Relaxed surfaces of SrZrSe3 (Pnma)

Miller indices refer to the conventional cell with roughly a = 7.5 Å, b = 10.2 Å, c = 7.0 Å. A slab's termination, or an adsorbate's site, needn't be the most stable one. Unless it was free, the lattice is the bulk crystal's, which may come from another functional.

A (101) slab (24 Se, 8 Sr and 8 Zr atoms), relaxed in r2SCAN:
40
Lattice="10.2275 0 0 0 10.2669 0 0 0 25.7114" pbc="T T F"
Se 0.597 1.744 7.618
Se 4.516 1.744 7.618
Sr 2.557 4.107 8.299
Sr 2.557 10.003 8.718
Se 2.557 7.006 9.285
Se 5.564 4.718 9.549
Se 9.777 4.718 9.549
Se 7.671 1.533 9.881
Zr 5.145 2.089 10.002
Zr 10.196 2.089 10.002
Zr 0.09 7.077 10.537
Zr 5.024 7.077 10.537
Se 7.671 7.565 10.616
Se 2.557 2.506 10.868
Se 0.409 9.706 10.884
Se 4.705 9.706 10.884
Sr 7.671 4.803 12.091
Sr 7.671 10.076 12.449
Se 5.651 2.542 12.848
Se 9.691 2.542 12.848
Se 0.537 6.36 12.863
Se 4.577 6.36 12.863
Sr 2.557 9.094 13.263
Sr 2.557 4.1 13.621
Se 7.671 6.397 14.844
Se 5.522 9.463 14.827
Se 9.819 9.463 14.827
Se 2.557 1.338 15.095
Zr 5.204 1.825 15.174
Zr 10.138 1.825 15.174
Zr 0.032 6.814 15.709
Zr 5.082 6.814 15.709
Se 2.557 7.37 15.83
Se 0.451 4.185 16.162
Se 4.663 4.185 16.162
Se 7.671 1.896 16.426
Sr 7.671 9.166 16.994
Sr 7.671 4.796 17.413
Se 5.711 7.158 18.093
Se 9.63 7.158 18.093

A (101) slab (24 Se, 8 Sr and 8 Zr atoms), relaxed in r2SCAN with the first 12 atoms held:
40
Lattice="10.2275 0 0 0 10.2669 0 0 0 25.328" pbc="T T F"
Se 2.557 2.663 11.008
Se 7.671 7.592 11.198
Se 0.537 9.748 11.184
Se 4.577 9.748 11.184
Sr 7.671 4.795 12.506
Sr 7.671 10.224 12.822
Se 0.537 6.398 13.09
Se 4.577 6.398 13.09
Se 5.65 2.505 13.157
Se 9.691 2.505 13.157
Sr 2.557 8.946 13.425
Sr 2.557 4.108 13.741
Se 0.65 1.759 7.839
Se 4.464 1.759 7.839
Se 5.335 7.816 7.836
Se 10.006 7.816 7.836
Sr 7.671 5.885 8.024
Sr 2.557 4.2 8.496
Sr 2.557 9.658 8.629
Se 5.662 4.65 9.985
Se 9.68 4.65 9.985
Se 7.671 1.458 10.134
Zr 0.009 1.985 10.223
Zr 5.105 1.985 10.223
Se 2.557 6.807 10.153
Zr 5.129 7.303 10.268
Zr 10.212 7.303 10.268
Se 5.453 9.446 15.214
Se 9.888 9.446 15.214
Se 2.557 1.323 15.309
Zr 5.182 1.909 15.5
Zr 10.159 1.909 15.5
Zr 0.117 6.711 15.513
Zr 4.997 6.711 15.513
Se 7.671 6.429 16.04
Se 2.557 7.44 16.258
Se 0.585 4.282 16.36
Se 4.529 4.282 16.36
Se 7.671 1.975 16.609
Sr 7.671 9.29 17.077

A (100) slab (24 Se, 8 Sr and 8 Zr atoms), relaxed in r2SCAN:
40
Lattice="7.0144 0 0 0 10.2275 0 0 0 29.5339" pbc="T T F"
Se 5.809 5.382 7.831
Se 5.809 9.959 7.831
Se 2.804 7.671 8.657
Se 3.66 2.557 8.948
Sr 6.733 2.557 8.856
Zr 3.764 5.28 9.235
Zr 3.764 10.061 9.235
Sr 6.911 7.671 9.715
Se 1.301 0.449 10.56
Se 1.301 4.665 10.56
Se 4.808 5.643 11.518
Se 4.808 9.698 11.518
Sr 3.234 2.557 12.113
Se 0.711 7.671 12.749
Zr 0.158 0.022 12.853
Zr 0.158 5.091 12.853
Se 6.236 2.557 12.968
Sr 3.678 7.671 13.626
Se 2.242 0.555 14.329
Se 2.242 4.558 14.329
Se 5.749 5.669 15.204
Se 5.749 9.672 15.204
Sr 0.171 2.557 15.908
Se 2.729 7.671 16.566
Zr 3.665 5.136 16.681
Zr 3.665 10.205 16.681
Se 4.218 2.557 16.785
Sr 6.741 7.671 17.421
Se 1.301 0.53 18.016
Se 1.301 4.584 18.016
Se 4.808 5.563 18.974
Se 4.808 9.779 18.974
Sr 3.403 2.557 19.819
Zr 0.256 0.166 20.299
Zr 0.256 4.948 20.299
Se 0.153 7.671 20.586
Sr 3.226 7.671 20.678
Se 6.312 2.557 20.877
Se 2.302 0.268 21.703
Se 2.302 4.845 21.703

A (001) slab (24 Se, 8 Sr and 8 Zr atoms), relaxed in r2SCAN:
40
Lattice="7.4971 0 0 0 10.2275 0 0 0 28.532" pbc="T T F"
Se 6.055 0.267 7.679
Se 6.055 4.847 7.679
Se 3.69 7.671 8.426
Sr 0.219 2.557 8.962
Zr 4.058 5.151 9.126
Sr 6.828 7.671 9.078
Zr 4.058 10.19 9.126
Se 3.346 2.557 9.376
Se 1.389 5.576 10.24
Se 1.389 9.765 10.24
Se 5.209 5.621 11.323
Se 5.209 9.72 11.323
Se 7.322 2.557 11.909
Sr 3.036 7.671 12.173
Zr 0.189 5.124 12.514
Zr 0.189 10.218 12.514
Sr 4.354 2.557 12.566
Se 0.155 7.671 13.319
Se 2.361 0.531 13.811
Se 2.361 4.583 13.811
Se 6.11 0.531 14.721
Se 6.11 4.583 14.721
Se 3.904 7.671 15.213
Sr 0.606 2.557 15.966
Zr 3.938 5.124 16.018
Zr 3.938 10.218 16.018
Sr 6.784 7.671 16.359
Se 3.573 2.557 16.623
Se 1.461 5.621 17.209
Se 1.461 9.72 17.209
Se 5.137 5.576 18.292
Se 5.137 9.765 18.292
Se 7.095 2.557 19.156
Zr 0.309 5.151 19.406
Zr 0.309 10.19 19.406
Sr 3.08 7.671 19.454
Sr 3.967 2.557 19.57
Se 7.439 7.671 20.106
Se 2.306 0.267 20.853
Se 2.306 4.847 20.853
